Relaxed structures: Cmcm FeAl6(001) on P63/mmc Mg(0001)

3 cells of FeAl6(001) on 8 of Mg(0001), with [010] along [11-20]; the film is strained by −1.5% and −1.7% in the plane and +1.4% along its normal. The learned potential PET-MAD placed the film on the substrate, for up to three pairs of terminations. DFT then relaxed up to 6 Å on each side of the interface, with the rest of the substrate held and the rest of the film rigid, and the same atoms of each slab alone.

The interface (54 Al, 9 Fe and 40 Mg atoms), relaxed in r2SCAN+rVV10:
103
Lattice="-6.2835 0 0 3.1418 -10.8834 0 0 0 38.4" pbc="T T F"
Mg -1.571 -9.976 6.954
Mg 1.571 -9.976 6.954
Mg -3.142 -7.255 6.954
Mg 0 -7.255 6.954
Mg -4.713 -4.534 6.954
Mg -1.571 -4.534 6.954
Mg -3.142 -1.814 6.954
Mg 0 -1.814 6.954
Mg -3.14 -9.071 9.57
Mg 0.001 -9.071 9.57
Mg -1.57 -6.35 9.57
Mg 1.572 -6.35 9.57
Mg -3.14 -3.629 9.57
Mg 0.001 -3.629 9.57
Mg -4.711 -0.908 9.57
Mg -1.57 -0.908 9.57
Mg -1.571 -9.976 12.167
Mg 1.571 -9.976 12.167
Mg -3.142 -7.256 12.167
Mg 0 -7.256 12.167
Mg -4.713 -4.535 12.167
Mg -1.571 -4.535 12.167
Mg -3.142 -1.814 12.167
Mg 0 -1.814 12.167
Mg 0.112 -3.509 14.478
Mg -1.65 -6.488 14.556
Mg -4.627 -0.819 14.684
Mg -1.533 -0.952 14.828
Mg -0.051 -9.095 14.874
Mg 1.493 -6.298 14.908
Mg -3.26 -9.098 14.994
Mg -3.181 -3.61 15.026
Mg -0.921 -4.816 16.661
Mg 0.425 -1.942 17.071
Mg -2.845 -6.955 17.408
Mg 0.199 -7.494 17.51
Mg 1.062 -10.675 17.625
Mg -1.967 -9.846 17.83
Mg -2.232 -2.706 18.061
Mg -4.659 -4.591 18.196
Al 2.081 -8.62 19.207
Al -4.279 -1.364 19.202
Al -1.101 -5.21 19.273
Al -0.174 -9.964 20.39
Al -0.217 -2.769 20.352
Al -0.209 -0.046 20.415
Al -3.385 -6.338 20.483
Fe -2.238 -8.606 20.596
Al -0.123 -7.321 20.62
Al -3.347 -3.671 20.615
Fe -2.278 -1.383 20.573
Fe 0.869 -5 20.717
Al 2.034 -8.641 21.831
Al -4.283 -1.359 21.811
Al -1.149 -5.002 21.863
Al -1.996 -9.889 22.701
Al -2.057 -7.335 22.748
Al -1.984 -2.614 22.728
Al -2.046 -0.073 22.709
Al 1.143 -6.255 22.77
Al 1.061 -3.686 22.75
Al 0.222 -8.597 23.622
Al -2.933 -4.947 23.625
Al 0.232 -1.32 23.636
Al 2.438 -9.918 24.941
Fe -1.764 -8.603 24.945
Al -3.835 -7.28 24.942
Al -0.703 -6.29 24.941
Fe 1.377 -4.975 24.945
Al -0.693 -3.652 24.942
Al -3.845 -2.662 24.941
Fe -1.764 -1.347 24.945
Al -3.835 -0.024 24.942
Al 0.233 -8.611 26.252
Al -2.909 -4.983 26.252
Al 0.233 -1.355 26.252
Al -2.036 -9.874 27.128
Al -2.027 -7.338 27.135
Al 1.106 -6.247 27.128
Al -5.169 -3.71 27.135
Al -2.036 -2.619 27.128
Al -2.027 -0.082 27.135
Al 1.996 -8.602 28.104
Al -1.145 -4.974 28.104
Al -4.287 -1.346 28.104
Al -0.179 -9.942 29.349
Fe -2.256 -8.608 29.272
Al -0.182 -7.266 29.333
Al -3.321 -6.314 29.349
Fe 0.885 -4.98 29.272
Al -3.324 -3.639 29.333
Al -0.179 -2.687 29.349
Fe -2.256 -1.352 29.272
Al -0.182 -0.011 29.333
Al 2.014 -8.607 30.824
Al -1.128 -4.979 30.824
Al -4.27 -1.351 30.824
Al -1.951 -9.882 31.525
Al -1.916 -7.354 31.519
Al 1.191 -6.254 31.525
Al -5.058 -3.726 31.519
Al -1.951 -2.626 31.525
Al -1.917 -0.098 31.519

The strained slab of Cmcm FeAl6(001) alone (54 Al and 9 Fe atoms), relaxed in r2SCAN+rVV10:
63
Lattice="-6.2835 0 0 3.1418 -10.8834 0 0 0 25.6" pbc="T T F"
Al 2.048 -8.582 6.658
Al -1.094 -4.955 6.658
Al -4.236 -1.327 6.658
Al 2.954 -10.879 7.849
Al -0.188 -7.251 7.849
Al -3.33 -3.623 7.85
Al -0.187 -9.915 7.851
Al -3.329 -6.287 7.851
Al -0.187 -2.659 7.851
Fe -2.284 -8.583 8.087
Fe 0.857 -4.955 8.087
Fe -2.284 -1.327 8.087
Al 1.995 -8.581 9.275
Al -1.147 -4.953 9.275
Al -4.288 -1.325 9.275
Al -2.045 -7.307 10.148
Al -5.187 -3.679 10.148
Al -2.044 -0.052 10.148
Al -2.051 -9.861 10.151
Al 1.091 -6.233 10.151
Al -2.051 -2.605 10.151
Al 0.199 -8.584 11.042
Al -2.943 -4.956 11.043
Al 0.199 -1.329 11.043
Al 2.42 -9.901 12.361
Fe -1.782 -8.586 12.364
Al -3.853 -7.263 12.362
Al -0.721 -6.273 12.361
Fe 1.36 -4.958 12.364
Al -0.711 -3.635 12.362
Al -3.863 -2.646 12.361
Fe -1.782 -1.33 12.364
Al -3.853 -0.008 12.362
Al 0.215 -8.594 13.671
Al -2.926 -4.966 13.671
Al 0.215 -1.338 13.671
Al -2.054 -9.858 14.548
Al 1.088 -6.23 14.548
Al -2.054 -2.602 14.548
Al -2.045 -7.321 14.554
Al -5.187 -3.693 14.554
Al -2.045 -0.065 14.554
Al 1.979 -8.585 15.523
Al -1.163 -4.958 15.523
Al -4.305 -1.33 15.523
Fe -2.274 -8.591 16.691
Fe 0.867 -4.963 16.691
Fe -2.274 -1.335 16.691
Al 2.942 -10.878 16.753
Al -0.197 -9.925 16.768
Al -0.2 -7.25 16.753
Al -3.339 -6.298 16.768
Al -3.342 -3.622 16.753
Al -0.197 -2.67 16.768
Al 1.996 -8.59 18.243
Al -1.146 -4.962 18.243
Al -4.288 -1.334 18.243
Al -1.969 -9.865 18.945
Al -1.934 -7.337 18.938
Al 1.173 -6.237 18.945
Al -5.076 -3.709 18.938
Al -1.969 -2.609 18.945
Al -1.934 -0.082 18.938

The interface (54 Al, 9 Fe and 40 Mg atoms), relaxed in r2SCAN+rVV10:
103
Lattice="-6.2835 0 0 3.1418 -10.8834 0 0 0 38.4" pbc="T T F"
Mg -1.571 -9.976 6.788
Mg 1.571 -9.976 6.788
Mg -3.142 -7.255 6.788
Mg 0 -7.255 6.788
Mg -4.713 -4.534 6.788
Mg -1.571 -4.534 6.788
Mg -3.142 -1.814 6.788
Mg 0 -1.814 6.788
Mg -3.14 -9.071 9.405
Mg 0.001 -9.071 9.405
Mg -1.57 -6.35 9.405
Mg 1.572 -6.35 9.405
Mg -3.14 -3.629 9.405
Mg 0.001 -3.629 9.405
Mg -4.711 -0.908 9.405
Mg -1.57 -0.908 9.405
Mg -1.571 -9.976 12.002
Mg 1.571 -9.976 12.002
Mg -3.142 -7.256 12.002
Mg 0 -7.256 12.002
Mg -4.713 -4.535 12.002
Mg -1.571 -4.535 12.002
Mg -3.142 -1.814 12.002
Mg 0 -1.814 12.002
Mg -3.126 -9.085 14.493
Mg 0.013 -3.633 14.535
Mg -4.687 -0.911 14.55
Mg -1.606 -0.91 14.544
Mg 0.018 -9.015 14.578
Mg -1.57 -6.336 14.585
Mg 1.545 -6.335 14.59
Mg -3.13 -3.603 14.637
Mg 1.684 -10.026 17.035
Mg -3.194 -7.329 16.968
Mg -0.03 -1.823 16.968
Mg -1.53 -9.957 17.051
Mg -4.656 -4.579 17.178
Mg -1.476 -4.554 17.163
Mg -3.215 -1.782 17.415
Mg -0.08 -7.275 17.487
Al 0.197 -10.339 19.354
Al 1.882 -8.377 19.402
Al -2.955 -3.871 19.448
Al 0.642 -3.045 19.417
Al -5.705 -0.357 19.371
Al -2.395 -6.368 19.451
Al -1.734 -8.788 20.106
Al 1.3 -5.605 20.07
Al -1.74 -1.666 20.074
Al 2.369 -10.246 21.514
Fe 0.312 -8.921 21.546
Al -0.836 -3.966 21.503
Fe 0.241 -1.665 21.532
Al -0.796 -6.648 21.578
Fe -2.895 -5.262 21.608
Al -3.974 -0.32 21.627
Al -3.981 -2.979 21.667
Al -3.893 -7.552 21.794
Al -1.724 -8.918 22.829
Al 1.361 -5.268 22.798
Al -1.771 -1.652 22.776
Al 0.548 -10.178 23.744
Al 0.474 -7.624 23.792
Al -2.589 -6.53 23.8
Al -2.633 -3.983 23.777
Al 0.463 -2.921 23.762
Al -5.812 -0.364 23.769
Al -3.527 -8.884 24.668
Al -0.385 -5.256 24.668
Al -3.526 -1.629 24.668
Al -1.309 -10.216 25.977
Fe 0.762 -8.893 25.98
Al -1.319 -7.578 25.976
Al 1.833 -6.588 25.977
Fe -2.38 -5.265 25.98
Al -4.461 -3.95 25.976
Al -1.309 -2.96 25.977
Fe -5.522 -1.637 25.98
Al -1.319 -0.322 25.976
Al -3.544 -8.891 27.286
Al -0.402 -5.264 27.286
Al -3.544 -1.636 27.286
Al 0.512 -10.174 28.174
Al 0.485 -7.623 28.166
Al -2.63 -6.546 28.174
Al -2.657 -3.995 28.166
Al 0.512 -2.919 28.174
Al -5.798 -0.367 28.166
Al -1.734 -8.908 29.06
Al 1.408 -5.28 29.06
Al -1.734 -1.653 29.06
Fe 0.277 -8.902 30.239
Fe -2.865 -5.274 30.239
Fe 0.277 -1.646 30.239
Al 2.388 -10.234 30.485
Al -3.893 -7.577 30.465
Al -0.754 -6.606 30.485
Al -0.751 -3.949 30.465
Al -3.896 -2.978 30.485
Al -3.893 -0.322 30.465
Al -1.652 -8.907 31.683
Al 1.49 -5.279 31.683
Al -1.652 -1.651 31.683

The strained slab of Cmcm FeAl6(001) alone (54 Al and 9 Fe atoms), relaxed in r2SCAN+rVV10:
63
Lattice="-6.2835 0 0 3.1418 -10.8834 0 0 0 25.6" pbc="T T F"
Al 0.388 -10.277 6.58
Al -2.753 -6.649 6.58
Al 0.388 -3.022 6.579
Al 0.749 -7.772 6.7
Al -2.392 -4.145 6.7
Al -5.532 -0.518 6.701
Al -1.747 -8.909 7.362
Al 1.395 -5.281 7.361
Al -1.747 -1.653 7.361
Al 2.323 -10.258 8.724
Al -0.818 -6.631 8.724
Al -3.96 -3.003 8.723
Fe 0.262 -8.912 8.94
Al -3.941 -7.569 8.922
Fe -2.88 -5.284 8.94
Al -0.799 -3.941 8.923
Fe 0.262 -1.656 8.94
Al -3.941 -0.313 8.924
Al -1.777 -8.905 10.095
Al 1.364 -5.277 10.095
Al -1.777 -1.65 10.095
Al 0.548 -10.15 11.061
Al 0.43 -7.602 11.071
Al -2.594 -6.522 11.061
Al -2.711 -3.974 11.071
Al 0.548 -2.894 11.061
Al -5.853 -0.346 11.071
Al -3.532 -8.853 11.961
Al -0.39 -5.225 11.961
Al -3.532 -1.597 11.961
Al -1.314 -10.184 13.271
Fe 0.757 -8.861 13.273
Al -1.324 -7.546 13.269
Al 1.828 -6.556 13.271
Fe -2.385 -5.233 13.273
Al -4.466 -3.918 13.269
Al -1.314 -2.928 13.271
Fe -5.527 -1.606 13.273
Al -1.324 -0.29 13.269
Al -3.549 -8.86 14.579
Al -0.407 -5.232 14.579
Al -3.549 -1.604 14.579
Al 0.507 -10.143 15.467
Al 0.48 -7.591 15.459
Al -2.635 -6.515 15.467
Al -2.662 -3.964 15.459
Al 0.507 -2.887 15.467
Al -5.804 -0.336 15.459
Al -1.739 -8.877 16.353
Al 1.402 -5.249 16.353
Al -1.739 -1.621 16.353
Fe 0.272 -8.87 17.532
Fe -2.87 -5.242 17.532
Fe 0.272 -1.615 17.532
Al 2.383 -10.202 17.778
Al -3.898 -7.546 17.758
Al -0.759 -6.574 17.778
Al -0.756 -3.918 17.758
Al -3.901 -2.946 17.778
Al -3.898 -0.29 17.758
Al -1.657 -8.875 18.977
Al 1.485 -5.247 18.977
Al -1.657 -1.62 18.977

The interface (54 Al, 9 Fe and 40 Mg atoms), relaxed in r2SCAN+rVV10:
103
Lattice="-6.2835 0 0 3.1418 -10.8834 0 0 0 38.4" pbc="T T F"
Mg -1.571 -9.976 7.039
Mg 1.571 -9.976 7.039
Mg -3.142 -7.255 7.039
Mg 0 -7.255 7.039
Mg -4.713 -4.534 7.039
Mg -1.571 -4.534 7.039
Mg -3.142 -1.814 7.039
Mg 0 -1.814 7.039
Mg -3.14 -9.071 9.655
Mg 0.001 -9.071 9.655
Mg -1.57 -6.35 9.655
Mg 1.572 -6.35 9.655
Mg -3.14 -3.629 9.655
Mg 0.001 -3.629 9.655
Mg -4.711 -0.908 9.655
Mg -1.57 -0.908 9.655
Mg -1.571 -9.976 12.252
Mg 1.571 -9.976 12.252
Mg -3.142 -7.256 12.252
Mg 0 -7.256 12.252
Mg -4.713 -4.535 12.252
Mg -1.571 -4.535 12.252
Mg -3.142 -1.814 12.252
Mg 0 -1.814 12.252
Mg -1.569 -6.41 14.743
Mg -3.15 -9.095 14.756
Mg 0.074 -9.065 14.841
Mg -3.191 -3.622 14.835
Mg -0.015 -3.619 14.827
Mg -4.659 -0.904 14.789
Mg 1.543 -6.289 14.852
Mg -1.545 -0.884 14.906
Mg -1.603 -9.859 17.218
Mg -3.161 -7.334 17.202
Mg -1.688 -4.765 17.189
Mg -2.95 -1.945 17.447
Mg 0.19 -1.734 17.385
Mg -0.012 -7.272 17.498
Mg -4.773 -4.627 17.848
Mg 1.509 -9.985 17.942
Al -0.82 -3.463 19.333
Al -4.093 -0.312 19.439
Al 1.934 -7.273 19.675
Al -0.325 -8.629 20.152
Al -0.219 -5.886 20.249
Al -2.986 -4.933 20.185
Al -2.989 -9.56 20.272
Al -2.926 -2.345 20.449
Al -0.093 -1.256 20.411
Al 1.004 -3.619 21.121
Al 0.92 -10.745 21.189
Al -2.279 -7.221 21.268
Al 1.808 -8.532 22.505
Al -4.476 -5.87 22.491
Al -4.462 -1.291 22.49
Fe 2.883 -10.807 22.578
Al -1.309 -9.506 22.608
Fe -0.265 -7.208 22.57
Al -1.303 -4.91 22.566
Fe -3.38 -3.603 22.552
Al -1.296 -2.243 22.644
Al 0.879 -10.835 23.832
Al 0.88 -3.583 23.793
Al -2.247 -7.201 23.866
Al -3.136 -4.845 24.749
Al -3.165 -9.541 24.761
Al 0.026 -8.467 24.753
Al 0.007 -5.916 24.75
Al -3.175 -2.294 24.758
Al 0.044 -1.208 24.758
Al -0.877 -10.805 25.667
Al -4.019 -7.177 25.667
Al -0.877 -3.55 25.667
Fe -2.881 -10.817 26.932
Fe 0.261 -7.189 26.932
Fe -2.881 -3.561 26.932
Al 1.323 -9.488 26.986
Al -1.82 -8.515 26.957
Al -1.819 -5.861 26.986
Al 1.322 -4.887 26.957
Al -4.96 -2.233 26.986
Al -1.82 -1.259 26.957
Al -0.902 -10.813 28.316
Al -4.044 -7.185 28.316
Al -0.902 -3.557 28.316
Al -3.176 -9.543 29.139
Al -0.039 -8.454 29.139
Al -0.034 -5.916 29.139
Al -3.181 -4.826 29.139
Al -3.176 -2.288 29.139
Al -0.039 -1.199 29.139
Al 0.824 -10.815 30.267
Al -2.318 -7.187 30.267
Al 0.824 -3.559 30.267
Fe 2.967 -10.813 31.146
Fe -0.175 -7.186 31.146
Fe -3.317 -3.558 31.146
Al -1.386 -9.364 31.447
Al -4.528 -5.736 31.447
Al -1.386 -2.108 31.447
Al 1.752 -8.641 31.457
Al -1.39 -5.013 31.457
Al -4.532 -1.385 31.457

The strained slab of Cmcm FeAl6(001) alone (54 Al and 9 Fe atoms), relaxed in r2SCAN+rVV10:
63
Lattice="-6.2835 0 0 3.1418 -10.8834 0 0 0 25.6" pbc="T T F"
Al -0.852 -3.553 6.48
Al 1.968 -7.07 7.203
Al -4.303 -0.045 7.173
Al -0.284 -5.818 7.805
Al -0.277 -1.292 7.81
Al -3.285 -9.478 7.867
Al -0.151 -8.523 7.862
Al -2.971 -4.843 7.853
Al -2.97 -2.27 7.855
Al 0.891 -3.56 8.616
Al 0.853 -10.784 8.847
Al -2.286 -7.213 8.849
Al -4.493 -5.821 10.033
Al -4.494 -1.286 10.017
Fe 2.883 -10.792 10.124
Fe -0.256 -7.201 10.12
Fe -3.449 -3.555 10.075
Al -1.328 -9.495 10.18
Al 1.812 -8.499 10.164
Al -1.346 -4.881 10.152
Al -1.35 -2.225 10.165
Al 0.827 -3.556 11.311
Al 0.904 -10.829 11.457
Al -2.236 -7.167 11.457
Al -3.152 -9.53 12.33
Al 0.017 -8.451 12.325
Al 0.015 -5.895 12.311
Al -3.172 -4.821 12.304
Al -3.198 -2.277 12.309
Al 0.04 -1.202 12.306
Al -0.886 -10.791 13.227
Al -4.027 -7.164 13.227
Al -0.886 -3.536 13.227
Fe -2.889 -10.803 14.492
Al 1.315 -9.475 14.546
Al -1.828 -8.501 14.518
Fe 0.253 -7.175 14.492
Al -1.827 -5.847 14.546
Al 1.314 -4.873 14.518
Fe -2.889 -3.547 14.492
Al -4.969 -2.219 14.546
Al -1.828 -1.246 14.518
Al -0.91 -10.799 15.876
Al -4.052 -7.171 15.876
Al -0.91 -3.544 15.876
Al -3.185 -9.53 16.699
Al -0.047 -8.44 16.699
Al -0.043 -5.902 16.699
Al -3.189 -4.812 16.699
Al -3.185 -2.274 16.699
Al -0.047 -1.185 16.699
Al 0.815 -10.801 17.828
Al -2.326 -7.173 17.828
Al 0.815 -3.546 17.828
Fe 2.958 -10.8 18.707
Fe -0.183 -7.172 18.707
Fe -3.325 -3.544 18.707
Al -1.394 -9.35 19.007
Al 1.743 -8.627 19.017
Al -4.536 -5.722 19.007
Al -1.399 -5 19.017
Al -1.394 -2.094 19.007
Al -4.54 -1.372 19.017
